Relaxed structures from a DFT study of acetylacetone (enol) adsorbed on hydroxylated monoclinic HfO2(-111), with 2.3 terminal OH, 2.3 bridging OH and 2.3 H2O per nm²

They can include metastable forms and reference structures, such as a clean host or a free molecule. Learned potentials proposed many of the starting structures, and made any amorphous part.

A slab (C5H32Hf36O86), relaxed in r2SCAN+rVV10 with the first 54 atoms held:
159
Lattice="11.8704 0 0 -4.9449 11.0328 0 0 0 32" pbc="T T F"
H 5.781 0.335 5.001
H 0.175 4.016 5.002
H 6.436 7.677 5
H 2.74 1.61 5.149
H 3.403 8.965 5.148
O 3.085 2.509 5.249
H 2.27 3.106 5.204
H 9.008 5.277 5.155
O -2.521 6.178 5.25
H 8.532 6.772 5.204
O 3.746 9.864 5.249
H 2.93 10.46 5.204
O 6.57 0.337 5.549
O 7.226 7.679 5.548
O 0.965 4.016 5.55
H 7.351 2.435 5.778
H 1.745 6.111 5.779
H -3.86 9.795 5.774
O 7.866 3.129 6.224
O 2.26 6.805 6.224
O -3.345 10.486 6.223
O 10.631 0.476 6.784
O 5.026 4.154 6.785
O -0.58 7.831 6.784
O 4.208 0.469 6.934
O -1.397 4.146 6.936
O 4.867 7.824 6.936
Hf 9.511 2.274 7.338
Hf 3.906 5.952 7.338
Hf -1.699 9.63 7.337
Hf 3.778 2.548 7.42
Hf -1.828 6.225 7.42
Hf 4.438 9.903 7.42
O 8.237 0.675 7.487
O 2.632 4.353 7.487
O -2.974 8.031 7.483
Hf 6.253 0.118 7.598
O 1.75 1.951 7.561
Hf 0.649 3.796 7.598
O 8.016 5.628 7.565
Hf 6.913 7.473 7.598
O 2.41 9.307 7.561
Hf 0.501 0.396 7.899
Hf 6.766 4.074 7.9
Hf 1.161 7.751 7.899
O 5.815 2.093 8.199
O 0.21 5.771 8.199
O 6.476 9.449 8.198
O -0.583 2.231 8.48
O 5.682 5.909 8.48
O 0.077 9.586 8.479
O 8.479 3.11 8.806
O 2.873 6.789 8.806
O -2.731 10.466 8.805
O 3.736 2.85 9.462
O -1.865 6.518 9.458
O 4.394 10.182 9.458
O 6.615 0.164 9.836
O 1.016 3.838 9.842
O 7.273 7.515 9.851
O 0.205 0.287 10.019
O 6.468 3.977 10.025
O 0.863 7.644 10.02
Hf 5.459 2.001 10.362
Hf -0.138 5.667 10.357
Hf 6.12 9.346 10.357
O 4.203 0.415 10.599
Hf -0.264 2.289 10.615
O -1.393 4.087 10.611
O 4.869 7.768 10.643
Hf 0.394 9.646 10.609
Hf 5.992 5.976 10.674
O 9.644 1.681 10.788
Hf 8.51 3.478 10.798
O 4.038 5.364 10.823
Hf 2.905 7.161 10.814
O -1.567 9.034 10.805
Hf -2.699 10.84 10.803
Hf 8.388 0.11 11.026
Hf 2.79 3.774 11.049
Hf -2.813 7.45 11.031
O 1.768 1.797 11.39
O 8.047 5.474 11.386
O 2.426 9.158 11.388
O 7.229 1.95 11.565
O 1.633 5.617 11.574
O -3.981 9.288 11.582
O 4.519 2.935 11.947
O -1.089 6.59 11.937
O 5.192 10.309 11.928
O -0.264 2.604 12.635
O 0.393 9.996 12.617
O 6.031 6.28 12.708
O 8.837 3.526 12.93
O -2.389 10.886 12.927
O 3.229 7.238 12.978
O 8.031 0.023 13.139
O 2.396 3.644 13.185
O -3.167 7.335 13.175
Hf 1.482 1.684 13.52
Hf 7.774 5.344 13.483
Hf 2.113 9.072 13.507
Hf 7.585 1.953 13.811
Hf 2 5.63 13.793
O 0.885 7.493 13.832
Hf -3.631 9.3 13.769
O 0.253 0.112 13.927
O 5.607 1.395 13.873
O 0.017 5.076 13.924
O 6.241 8.747 13.902
Hf 5.124 10.596 13.945
Hf 4.473 3.218 13.992
O 6.534 3.812 13.973
Hf -1.127 6.89 13.968
Hf -1.268 3.489 14.102
Hf -0.626 10.853 14.092
Hf 4.914 7.216 14.211
O 4.039 5.225 14.369
O 9.633 1.618 14.498
O -1.601 8.978 14.483
O 3.212 1.601 14.627
O -2.363 5.284 14.622
O 3.851 9.085 14.579
O 0.384 2.634 15.205
O 1.027 10.01 15.191
O 6.887 6.431 15.252
H 7.334 7.299 15.552
H 1.548 10.737 15.593
H 0.909 3.318 15.652
O 7.251 1.487 15.826
O 7.895 8.791 15.816
O 1.729 5.5 15.851
H 6.6 5.928 16.12
H 5.855 2.405 16.195
O 5.076 3.029 16.178
H 0.408 6.391 16.189
O -0.425 6.965 16.15
H -0.1 7.876 16.21
H 6.558 9.881 16.206
O 5.811 10.539 16.178
H 11.184 0.371 16.265
O 4.561 7.073 16.273
H -3.163 8.762 16.332
H 8.043 1.506 16.371
H 2.548 5.546 16.354
H 5.442 3.853 16.563
H 3.777 9.435 17.249
O 6.314 5.178 17.33
H 2.457 8.289 17.256
C 4.383 7.424 17.485
C 3.408 8.53 17.738
C 5.871 5.658 18.419
C 5.022 6.776 18.544
H 3.253 8.713 18.799
H 4.771 7.097 19.545
H 5.956 3.887 19.584
C 6.284 4.926 19.665
H 7.375 4.909 19.721
H 5.876 5.364 20.573

A slab (C5H32Hf36O86), relaxed in r2SCAN+rVV10 with the first 54 atoms held:
159
Lattice="11.8704 0 0 -4.9449 11.0328 0 0 0 32" pbc="T T F"
H 5.781 0.335 5.001
H 0.175 4.016 5.002
H 6.436 7.677 5
H 2.74 1.61 5.149
H 3.403 8.965 5.148
O 3.085 2.509 5.249
H 2.27 3.106 5.204
H 9.008 5.277 5.155
O -2.521 6.178 5.25
H 8.532 6.772 5.204
O 3.746 9.864 5.249
H 2.93 10.46 5.204
O 6.57 0.337 5.549
O 7.226 7.679 5.548
O 0.965 4.016 5.55
H 7.351 2.435 5.778
H 1.745 6.111 5.779
H -3.86 9.795 5.774
O 7.866 3.129 6.224
O 2.26 6.805 6.224
O -3.345 10.486 6.223
O 10.631 0.476 6.784
O 5.026 4.154 6.785
O -0.58 7.831 6.784
O 4.208 0.469 6.934
O -1.397 4.146 6.936
O 4.867 7.824 6.936
Hf 9.511 2.274 7.338
Hf 3.906 5.952 7.338
Hf -1.699 9.63 7.337
Hf 3.778 2.548 7.42
Hf -1.828 6.225 7.42
Hf 4.438 9.903 7.42
O 8.237 0.675 7.487
O 2.632 4.353 7.487
O -2.974 8.031 7.483
Hf 6.253 0.118 7.598
O 1.75 1.951 7.561
Hf 0.649 3.796 7.598
O 8.016 5.628 7.565
Hf 6.913 7.473 7.598
O 2.41 9.307 7.561
Hf 0.501 0.396 7.899
Hf 6.766 4.074 7.9
Hf 1.161 7.751 7.899
O 5.815 2.093 8.199
O 0.21 5.771 8.199
O 6.476 9.449 8.198
O -0.583 2.231 8.48
O 5.682 5.909 8.48
O 0.077 9.586 8.479
O 8.479 3.11 8.806
O 2.873 6.789 8.806
O -2.731 10.466 8.805
O 3.739 2.839 9.459
O -1.872 6.504 9.458
O 4.396 10.205 9.462
O 6.62 0.159 9.842
O 7.275 7.519 9.836
O 1.008 3.836 9.851
O 0.203 0.299 10.025
O 6.467 3.966 10.02
O 0.864 7.642 10.019
Hf 5.466 1.989 10.358
Hf -0.145 5.668 10.357
Hf 6.119 9.357 10.362
O 4.212 0.409 10.613
O -1.397 4.09 10.646
Hf 5.998 5.969 10.609
O 4.862 7.77 10.601
Hf 0.396 9.644 10.616
Hf -0.273 2.297 10.675
O 9.643 1.685 10.823
Hf 8.51 3.482 10.814
O 4.037 5.355 10.804
Hf 2.906 7.162 10.804
O -1.568 9.036 10.787
Hf -2.701 10.833 10.797
Hf 8.395 0.096 11.049
Hf 2.792 3.772 11.031
Hf -2.823 7.465 11.025
O 1.781 1.795 11.388
O 8.03 5.48 11.387
O 2.427 9.152 11.391
O 7.238 1.939 11.574
O 1.624 5.609 11.583
O -3.982 9.306 11.564
O 4.516 2.915 11.938
O -1.074 6.633 11.928
O 5.179 10.291 11.948
O 5.994 6.315 12.617
O 0.394 9.956 12.636
O -0.235 2.599 12.71
O 3.214 7.207 12.928
O -2.376 10.88 12.931
O 8.832 3.558 12.978
O -3.182 7.378 13.137
O 2.437 3.655 13.177
O 3.056 10.998 13.186
Hf 1.507 1.664 13.485
Hf 7.715 5.393 13.506
Hf 2.141 9.038 13.521
Hf 7.603 1.95 13.795
O 6.49 3.813 13.84
Hf 1.972 5.621 13.771
Hf -3.627 9.307 13.81
O 5.619 1.397 13.92
O -0.026 5.068 13.9
Hf -1.144 6.919 13.945
O 0.912 7.465 13.933
O 6.265 8.749 13.87
O 0.268 0.132 13.977
Hf 4.477 3.211 13.968
Hf 5.131 10.572 13.993
Hf 4.977 7.174 14.092
Hf -0.61 10.842 14.102
Hf -1.353 3.54 14.21
O 9.642 1.548 14.377
O 4.003 5.298 14.485
O -1.58 8.972 14.498
O 3.241 1.604 14.623
O -2.418 5.409 14.573
O 3.87 8.954 14.627
O 6.631 6.333 15.19
O 1.043 9.992 15.204
O 0.62 2.747 15.259
H 1.065 3.616 15.559
H 7.153 7.061 15.59
H 1.567 10.679 15.649
O 1.627 5.106 15.817
O 7.909 8.831 15.823
O 7.325 1.804 15.852
H 0.316 2.255 16.122
H 6.003 2.701 16.194
O 5.174 3.278 16.153
H 5.5 4.187 16.218
H 0.281 6.193 16.208
O -0.463 6.853 16.18
H 6.511 9.741 16.19
O 5.734 10.368 16.177
O 10.184 3.427 16.271
H 2.438 5.076 16.334
H -0.031 7.715 16.272
H 8.139 1.833 16.364
H -3.17 8.849 16.369
H 11.051 0.157 16.564
H 8.028 4.636 17.154
O -0.014 1.49 17.337
H -2.507 5.752 17.302
C 9.918 3.721 17.48
C 8.944 4.832 17.716
C -0.542 1.899 18.416
C 10.471 3.009 18.546
H 8.714 4.966 18.771
H 11.29 0.062 19.474
H 10.147 3.274 19.543
C -0.231 1.084 19.641
H 0.851 1.03 19.769
H 11.179 1.478 20.544

A slab (C5H32Hf36O86), relaxed in r2SCAN+rVV10 with the first 54 atoms held:
159
Lattice="11.8704 0 0 -4.9449 11.0328 0 0 0 32" pbc="T T F"
H 5.781 0.335 5.001
H 0.175 4.016 5.002
H 6.436 7.677 5
H 2.74 1.61 5.149
H 3.403 8.965 5.148
O 3.085 2.509 5.249
H 2.27 3.106 5.204
H 9.008 5.277 5.155
O -2.521 6.178 5.25
H 8.532 6.772 5.204
O 3.746 9.864 5.249
H 2.93 10.46 5.204
O 6.57 0.337 5.549
O 7.226 7.679 5.548
O 0.965 4.016 5.55
H 7.351 2.435 5.778
H 1.745 6.111 5.779
H -3.86 9.795 5.774
O 7.866 3.129 6.224
O 2.26 6.805 6.224
O -3.345 10.486 6.223
O 10.631 0.476 6.784
O 5.026 4.154 6.785
O -0.58 7.831 6.784
O 4.208 0.469 6.934
O -1.397 4.146 6.936
O 4.867 7.824 6.936
Hf 9.511 2.274 7.338
Hf 3.906 5.952 7.338
Hf -1.699 9.63 7.337
Hf 3.778 2.548 7.42
Hf -1.828 6.225 7.42
Hf 4.438 9.903 7.42
O 8.237 0.675 7.487
O 2.632 4.353 7.487
O -2.974 8.031 7.483
Hf 6.253 0.118 7.598
O 1.75 1.951 7.561
Hf 0.649 3.796 7.598
O 8.016 5.628 7.565
Hf 6.913 7.473 7.598
O 2.41 9.307 7.561
Hf 0.501 0.396 7.899
Hf 6.766 4.074 7.9
Hf 1.161 7.751 7.899
O 5.815 2.093 8.199
O 0.21 5.771 8.199
O 6.476 9.449 8.198
O -0.583 2.231 8.48
O 5.682 5.909 8.48
O 0.077 9.586 8.479
O 8.479 3.11 8.806
O 2.873 6.789 8.806
O -2.731 10.466 8.805
O 3.736 2.851 9.462
O -1.865 6.519 9.458
O 4.394 10.183 9.458
O 6.616 0.164 9.836
O 1.016 3.838 9.842
O 7.274 7.515 9.851
O 0.205 0.287 10.019
O 6.468 3.977 10.025
O 0.863 7.644 10.02
Hf 5.459 2.002 10.362
Hf -0.138 5.667 10.357
Hf 6.12 9.347 10.357
O 4.203 0.415 10.599
Hf -0.264 2.289 10.615
O -1.393 4.088 10.611
O 4.869 7.768 10.643
Hf 0.394 9.647 10.609
Hf 5.992 5.976 10.674
O 9.644 1.681 10.789
Hf 8.51 3.478 10.798
O 4.038 5.364 10.823
Hf 2.905 7.162 10.813
O -1.567 9.034 10.806
Hf -2.699 10.84 10.803
Hf 8.388 0.11 11.026
Hf 2.79 3.774 11.048
Hf -2.812 7.45 11.03
O 1.768 1.797 11.39
O 8.047 5.474 11.386
O 2.426 9.159 11.388
O 7.229 1.951 11.565
O 1.633 5.618 11.573
O -3.981 9.288 11.582
O 4.519 2.935 11.947
O -1.089 6.591 11.937
O 5.192 10.309 11.928
O -0.264 2.605 12.635
O 0.393 9.997 12.618
O 6.031 6.281 12.708
O 8.837 3.527 12.931
O -2.388 10.887 12.927
O 3.229 7.239 12.978
O 8.031 0.023 13.14
O 2.396 3.644 13.185
O -3.166 7.336 13.175
Hf 1.483 1.685 13.52
Hf 7.774 5.345 13.483
Hf 2.113 9.072 13.507
Hf 7.585 1.954 13.812
Hf 2 5.63 13.793
O 0.885 7.494 13.832
Hf -3.631 9.301 13.769
O 0.253 0.112 13.927
O 5.607 1.396 13.875
O 0.017 5.076 13.924
O 6.241 8.748 13.902
Hf 5.124 10.597 13.945
Hf 4.473 3.218 13.991
O 6.534 3.813 13.972
Hf -1.127 6.891 13.968
Hf -1.268 3.489 14.102
Hf -0.626 10.854 14.092
Hf 4.914 7.216 14.212
O 4.039 5.226 14.367
O 9.633 1.619 14.498
O -1.601 8.979 14.483
O 3.212 1.602 14.628
O -2.363 5.284 14.622
O 3.851 9.085 14.579
O 0.384 2.635 15.205
O 1.027 10.011 15.191
O 6.886 6.433 15.251
H 7.334 7.301 15.55
H 1.548 10.738 15.594
H 0.91 3.318 15.651
O 7.252 1.491 15.827
O 7.896 8.79 15.816
O 1.729 5.501 15.85
H 6.602 5.929 16.121
H 5.857 2.413 16.197
O 5.077 3.035 16.179
H 0.409 6.391 16.188
O -0.424 6.966 16.15
H -0.099 7.876 16.209
H 6.559 9.882 16.207
O 5.813 10.54 16.178
H 11.186 0.372 16.266
O 4.553 7.069 16.274
H -3.162 8.761 16.332
H 8.043 1.511 16.372
H 2.55 5.553 16.351
H 5.438 3.86 16.564
H 3.777 9.445 17.224
O 6.325 5.188 17.332
H 2.464 8.292 17.28
C 4.4 7.441 17.482
C 3.424 8.547 17.736
C 5.907 5.693 18.42
C 5.063 6.815 18.539
H 3.291 8.749 18.797
H 4.832 7.156 19.539
H 6.02 3.947 19.621
C 6.348 4.988 19.673
H 7.439 4.974 19.706
H 5.958 5.445 20.58

A slab (C5H32Hf36O86), relaxed in r2SCAN+rVV10 with the first 54 atoms held:
159
Lattice="11.8704 0 0 -4.9449 11.0328 0 0 0 32" pbc="T T F"
H 5.781 0.335 5.001
H 0.175 4.016 5.002
H 6.436 7.677 5
H 2.74 1.61 5.149
H 3.403 8.965 5.148
O 3.085 2.509 5.249
H 2.27 3.106 5.204
H 9.008 5.277 5.155
O -2.521 6.178 5.25
H 8.532 6.772 5.204
O 3.746 9.864 5.249
H 2.93 10.46 5.204
O 6.57 0.337 5.549
O 7.226 7.679 5.548
O 0.965 4.016 5.55
H 7.351 2.435 5.778
H 1.745 6.111 5.779
H -3.86 9.795 5.774
O 7.866 3.129 6.224
O 2.26 6.805 6.224
O -3.345 10.486 6.223
O 10.631 0.476 6.784
O 5.026 4.154 6.785
O -0.58 7.831 6.784
O 4.208 0.469 6.934
O -1.397 4.146 6.936
O 4.867 7.824 6.936
Hf 9.511 2.274 7.338
Hf 3.906 5.952 7.338
Hf -1.699 9.63 7.337
Hf 3.778 2.548 7.42
Hf -1.828 6.225 7.42
Hf 4.438 9.903 7.42
O 8.237 0.675 7.487
O 2.632 4.353 7.487
O -2.974 8.031 7.483
Hf 6.253 0.118 7.598
O 1.75 1.951 7.561
Hf 0.649 3.796 7.598
O 8.016 5.628 7.565
Hf 6.913 7.473 7.598
O 2.41 9.307 7.561
Hf 0.501 0.396 7.899
Hf 6.766 4.074 7.9
Hf 1.161 7.751 7.899
O 5.815 2.093 8.199
O 0.21 5.771 8.199
O 6.476 9.449 8.198
O -0.583 2.231 8.48
O 5.682 5.909 8.48
O 0.077 9.586 8.479
O 8.479 3.11 8.806
O 2.873 6.789 8.806
O -2.731 10.466 8.805
O 3.739 2.839 9.458
O -1.872 6.505 9.458
O 4.396 10.205 9.462
O 6.62 0.159 9.842
O 7.276 7.52 9.836
O 1.008 3.837 9.851
O 0.203 0.299 10.025
O 6.468 3.966 10.02
O 0.864 7.642 10.019
Hf 5.467 1.989 10.357
Hf -0.145 5.669 10.357
Hf 6.119 9.357 10.362
O 4.212 0.409 10.612
O -1.397 4.09 10.644
Hf 5.999 5.969 10.61
O 4.863 7.77 10.6
Hf 0.396 9.644 10.615
Hf -0.273 2.298 10.674
O 9.643 1.686 10.823
Hf 8.51 3.483 10.813
O 4.038 5.356 10.805
Hf 2.906 7.162 10.804
O -1.567 9.036 10.787
Hf -2.701 10.833 10.797
Hf 8.395 0.096 11.048
Hf 2.792 3.772 11.031
Hf -2.823 7.465 11.026
O 1.782 1.796 11.387
O 8.031 5.481 11.388
O 2.428 9.152 11.39
O 7.238 1.939 11.573
O 1.624 5.61 11.583
O -3.982 9.306 11.565
O 4.516 2.913 11.937
O -1.074 6.632 11.928
O 5.179 10.29 11.947
O 5.997 6.318 12.618
O 0.396 9.958 12.635
O -0.235 2.602 12.708
O 3.216 7.208 12.928
O -2.374 10.881 12.93
O 8.833 3.56 12.978
O -3.18 7.378 13.139
O 2.438 3.657 13.175
O 3.056 10.998 13.185
Hf 1.508 1.666 13.483
Hf 7.717 5.394 13.507
Hf 2.142 9.039 13.52
Hf 7.604 1.952 13.793
O 6.489 3.815 13.834
Hf 1.973 5.622 13.769
Hf -3.626 9.308 13.811
O 5.621 1.397 13.922
O -0.025 5.069 13.901
Hf -1.142 6.918 13.945
O 0.913 7.466 13.93
O 6.266 8.75 13.873
O 0.269 0.134 13.973
Hf 4.478 3.212 13.968
Hf 5.132 10.572 13.992
Hf 4.978 7.175 14.092
Hf -0.609 10.843 14.102
Hf -1.352 3.538 14.211
O 9.643 1.547 14.369
O 4.004 5.3 14.483
O -1.579 8.973 14.498
O 3.241 1.605 14.622
O -2.416 5.407 14.577
O 3.872 8.956 14.627
O 6.631 6.332 15.191
O 1.044 9.99 15.205
O 0.621 2.753 15.253
H 1.068 3.621 15.553
H 7.153 7.06 15.593
H 1.568 10.674 15.651
O 1.629 5.109 15.816
O -3.96 8.839 15.825
O 7.332 1.818 15.851
H 0.331 2.252 16.121
H 6.01 2.71 16.19
O 5.178 3.285 16.151
H 5.503 4.195 16.212
H 0.289 6.199 16.207
O -0.456 6.858 16.179
H 6.515 9.758 16.194
O 5.736 10.382 16.177
O 10.168 3.4 16.273
H 2.441 5.079 16.332
H -0.026 7.721 16.268
H 8.15 1.862 16.355
H -3.168 8.858 16.371
H 11.047 0.174 16.562
H 8.051 4.611 17.234
O 0.039 1.502 17.335
H -2.499 5.756 17.255
C 9.974 3.743 17.484
C 8.995 4.848 17.732
C -0.417 1.974 18.422
C -1.27 3.088 18.546
H 8.824 5.022 18.792
H 10.336 3.401 19.546
H 11.527 0.196 19.577
C -0.016 1.234 19.668
H 1.073 1.216 19.736
H -0.434 1.666 20.575

A slab (C5H32Hf36O86), relaxed in r2SCAN+rVV10 with the first 54 atoms held:
159
Lattice="11.8704 0 0 -4.9449 11.0328 0 0 0 32" pbc="T T F"
H 5.781 0.335 5.001
H 0.175 4.016 5.002
H 6.436 7.677 5
H 2.74 1.61 5.149
H 3.403 8.965 5.148
O 3.085 2.509 5.249
H 2.27 3.106 5.204
H 9.008 5.277 5.155
O -2.521 6.178 5.25
H 8.532 6.772 5.204
O 3.746 9.864 5.249
H 2.93 10.46 5.204
O 6.57 0.337 5.549
O 7.226 7.679 5.548
O 0.965 4.016 5.55
H 7.351 2.435 5.778
H 1.745 6.111 5.779
H -3.86 9.795 5.774
O 7.866 3.129 6.224
O 2.26 6.805 6.224
O -3.345 10.486 6.223
O 10.631 0.476 6.784
O 5.026 4.154 6.785
O -0.58 7.831 6.784
O 4.208 0.469 6.934
O -1.397 4.146 6.936
O 4.867 7.824 6.936
Hf 9.511 2.274 7.338
Hf 3.906 5.952 7.338
Hf -1.699 9.63 7.337
Hf 3.778 2.548 7.42
Hf -1.828 6.225 7.42
Hf 4.438 9.903 7.42
O 8.237 0.675 7.487
O 2.632 4.353 7.487
O -2.974 8.031 7.483
Hf 6.253 0.118 7.598
O 1.75 1.951 7.561
Hf 0.649 3.796 7.598
O 8.016 5.628 7.565
Hf 6.913 7.473 7.598
O 2.41 9.307 7.561
Hf 0.501 0.396 7.899
Hf 6.766 4.074 7.9
Hf 1.161 7.751 7.899
O 5.815 2.093 8.199
O 0.21 5.771 8.199
O 6.476 9.449 8.198
O -0.583 2.231 8.48
O 5.682 5.909 8.48
O 0.077 9.586 8.479
O 8.479 3.11 8.806
O 2.873 6.789 8.806
O -2.731 10.466 8.805
O 3.738 2.849 9.466
O -1.867 6.523 9.458
O 4.398 10.2 9.46
O 6.617 0.161 9.841
O 1.015 3.839 9.842
O 7.277 7.517 9.838
O 0.206 0.293 10.022
O 6.47 3.969 10.023
O 0.865 7.646 10.022
Hf 5.456 1.999 10.37
Hf -0.141 5.67 10.361
Hf 6.121 9.347 10.358
O 4.205 0.414 10.609
Hf -0.263 2.293 10.617
O -1.4 4.091 10.608
Hf 5.999 5.97 10.621
O 4.866 7.769 10.611
Hf 0.396 9.646 10.616
O 9.646 1.681 10.81
Hf 8.509 3.483 10.808
O 4.04 5.361 10.809
Hf 2.904 7.158 10.813
O -1.566 9.04 10.809
Hf -2.701 10.842 10.807
Hf 8.392 0.1 11.037
Hf -2.816 7.455 11.035
Hf 2.792 3.78 11.053
O 1.774 1.807 11.4
O 8.034 5.482 11.395
O 2.432 9.155 11.398
O 7.232 1.936 11.576
O 1.629 5.615 11.579
O -3.981 9.291 11.573
O -1.091 6.609 11.936
O 5.176 10.281 11.94
O 4.517 2.934 11.958
O -0.249 2.637 12.628
O 6.001 6.303 12.637
O 0.41 9.992 12.628
O 8.83 3.534 12.938
O -2.381 10.891 12.935
O 3.229 7.215 12.954
O 2.434 3.68 13.207
O -3.172 7.354 13.185
O 3.094 11.026 13.182
Hf 1.482 1.7 13.524
Hf 7.744 5.37 13.52
Hf 2.139 9.054 13.523
Hf 7.592 1.958 13.802
Hf 1.987 5.645 13.821
Hf -3.616 9.324 13.787
O 0.235 0.14 13.866
O 5.606 1.409 13.899
O 6.51 3.809 13.909
O -0.004 5.089 13.88
O 0.892 7.499 13.878
O 6.267 8.77 13.917
Hf 4.477 3.229 14.014
Hf -1.14 6.899 13.972
Hf 5.13 10.577 13.968
Hf -1.274 3.5 14.091
Hf 4.994 7.169 14.12
Hf -0.614 10.855 14.094
O 9.639 1.619 14.482
O 4.03 5.301 14.517
O -1.58 8.979 14.485
O 3.214 1.61 14.626
O 9.485 5.296 14.633
O 3.88 8.982 14.641
O 0.379 2.655 15.199
O 6.712 6.364 15.154
O 1.052 10.021 15.196
H 7.219 7.102 15.536
H 0.891 3.356 15.641
H 1.564 10.754 15.595
O 7.276 1.564 15.836
O 1.591 5.418 15.848
O -3.931 9.088 15.855
H 11.105 0.493 16.243
H 5.92 2.463 16.208
O 5.096 3.031 16.178
H 0.332 6.285 16.166
O -0.495 6.893 16.154
H 6.66 10.04 16.181
O 5.83 10.618 16.169
H -0.153 7.789 16.275
H 8.075 1.575 16.37
H -3.108 9.128 16.352
H 2.291 5.531 16.504
H 5.307 3.83 16.694
H 2.319 8.368 16.919
H 8.036 5.493 17.426
H 3.614 9.425 17.498
H 5.809 8.359 17.637
H 7.97 7.25 17.723
C 3.052 8.52 17.714
C 3.947 7.343 17.81
C 5.321 7.403 17.753
C 6.093 6.212 17.912
O 5.529 5.087 18.018
H 4.108 5.497 18.043
O 3.336 6.184 17.985
C 7.58 6.28 18.027
H 2.5 8.63 18.651
H 7.85 6.102 19.072

A slab (C5H32Hf36O86), relaxed in r2SCAN+rVV10 with the first 54 atoms held:
159
Lattice="11.8704 0 0 -4.9449 11.0328 0 0 0 32" pbc="T T F"
H 5.781 0.335 5.001
H 0.175 4.016 5.002
H 6.436 7.677 5
H 2.74 1.61 5.149
H 3.403 8.965 5.148
O 3.085 2.509 5.249
H 2.27 3.106 5.204
H 9.008 5.277 5.155
O -2.521 6.178 5.25
H 8.532 6.772 5.204
O 3.746 9.864 5.249
H 2.93 10.46 5.204
O 6.57 0.337 5.549
O 7.226 7.679 5.548
O 0.965 4.016 5.55
H 7.351 2.435 5.778
H 1.745 6.111 5.779
H -3.86 9.795 5.774
O 7.866 3.129 6.224
O 2.26 6.805 6.224
O -3.345 10.486 6.223
O 10.631 0.476 6.784
O 5.026 4.154 6.785
O -0.58 7.831 6.784
O 4.208 0.469 6.934
O -1.397 4.146 6.936
O 4.867 7.824 6.936
Hf 9.511 2.274 7.338
Hf 3.906 5.952 7.338
Hf -1.699 9.63 7.337
Hf 3.778 2.548 7.42
Hf -1.828 6.225 7.42
Hf 4.438 9.903 7.42
O 8.237 0.675 7.487
O 2.632 4.353 7.487
O -2.974 8.031 7.483
Hf 6.253 0.118 7.598
O 1.75 1.951 7.561
Hf 0.649 3.796 7.598
O 8.016 5.628 7.565
Hf 6.913 7.473 7.598
O 2.41 9.307 7.561
Hf 0.501 0.396 7.899
Hf 6.766 4.074 7.9
Hf 1.161 7.751 7.899
O 5.815 2.093 8.199
O 0.21 5.771 8.199
O 6.476 9.449 8.198
O -0.583 2.231 8.48
O 5.682 5.909 8.48
O 0.077 9.586 8.479
O 8.479 3.11 8.806
O 2.873 6.789 8.806
O -2.731 10.466 8.805
O 3.736 2.85 9.462
O -1.866 6.518 9.458
O 4.394 10.182 9.458
O 6.615 0.164 9.836
O 1.015 3.837 9.842
O 7.273 7.515 9.851
O 0.205 0.286 10.019
O 6.468 3.977 10.025
O 0.862 7.644 10.02
Hf 5.459 2.001 10.362
Hf -0.139 5.667 10.357
Hf 6.12 9.346 10.357
O 4.202 0.415 10.6
Hf -0.264 2.289 10.615
O -1.393 4.087 10.613
O 4.868 7.768 10.644
Hf 0.393 9.646 10.609
Hf 5.992 5.975 10.674
O 9.643 1.681 10.788
Hf 8.509 3.478 10.798
O 4.037 5.364 10.823
Hf 2.905 7.161 10.814
O -1.568 9.033 10.805
Hf -2.699 10.84 10.804
Hf 8.388 0.11 11.026
Hf 2.79 3.773 11.048
Hf -2.813 7.45 11.031
O 1.768 1.797 11.39
O 8.047 5.473 11.387
O 2.425 9.158 11.388
O 7.228 1.95 11.565
O 1.633 5.617 11.573
O -3.981 9.288 11.583
O 4.519 2.935 11.947
O -1.089 6.591 11.937
O 5.191 10.309 11.928
O -0.265 2.602 12.636
O 0.392 9.995 12.618
O 6.031 6.28 12.708
O 8.836 3.525 12.931
O -2.39 10.885 12.928
O 3.228 7.237 12.978
O 8.03 0.022 13.14
O 2.396 3.643 13.185
O -3.167 7.335 13.175
Hf 1.482 1.684 13.52
Hf 7.773 5.343 13.484
Hf 2.112 9.071 13.507
Hf 7.584 1.953 13.811
Hf 1.999 5.629 13.793
O 0.884 7.493 13.835
Hf -3.631 9.299 13.769
O 0.253 0.11 13.93
O 5.606 1.395 13.873
O 0.015 5.075 13.922
O 6.24 8.746 13.901
Hf 5.123 10.596 13.946
Hf 4.472 3.217 13.992
O 6.533 3.811 13.973
Hf -1.127 6.89 13.968
Hf -1.269 3.488 14.102
Hf -0.627 10.853 14.092
Hf 4.913 7.215 14.211
O 4.038 5.225 14.368
O 9.632 1.617 14.499
O -1.602 8.977 14.484
O 3.211 1.6 14.627
O -2.364 5.283 14.622
O 3.85 9.084 14.578
O 0.384 2.635 15.205
O 1.026 10.01 15.191
O 6.884 6.429 15.254
H 7.332 7.297 15.554
H 1.547 10.737 15.594
H 0.908 3.319 15.652
O 7.249 1.49 15.827
O 1.726 5.492 15.85
O 7.893 8.787 15.816
H 6.595 5.928 16.123
H 5.856 2.406 16.194
O 5.075 3.029 16.177
H 0.407 6.386 16.189
O -0.425 6.961 16.151
H -0.1 7.872 16.21
H 6.556 9.876 16.205
O 5.81 10.534 16.179
H 11.183 0.365 16.27
O 4.558 7.074 16.273
H -3.166 8.758 16.334
H 8.04 1.511 16.373
H 2.545 5.541 16.354
H 5.438 3.853 16.565
H 2.454 8.297 17.239
O 6.31 5.181 17.336
H 3.776 9.439 17.253
C 4.375 7.425 17.483
C 3.4 8.533 17.733
C 5.858 5.659 18.422
C 5.008 6.776 18.545
H 3.233 8.71 18.793
H 4.75 7.094 19.545
H 5.927 3.886 19.586
C 6.261 4.923 19.67
H 7.351 4.899 19.731
H 5.851 5.362 20.577
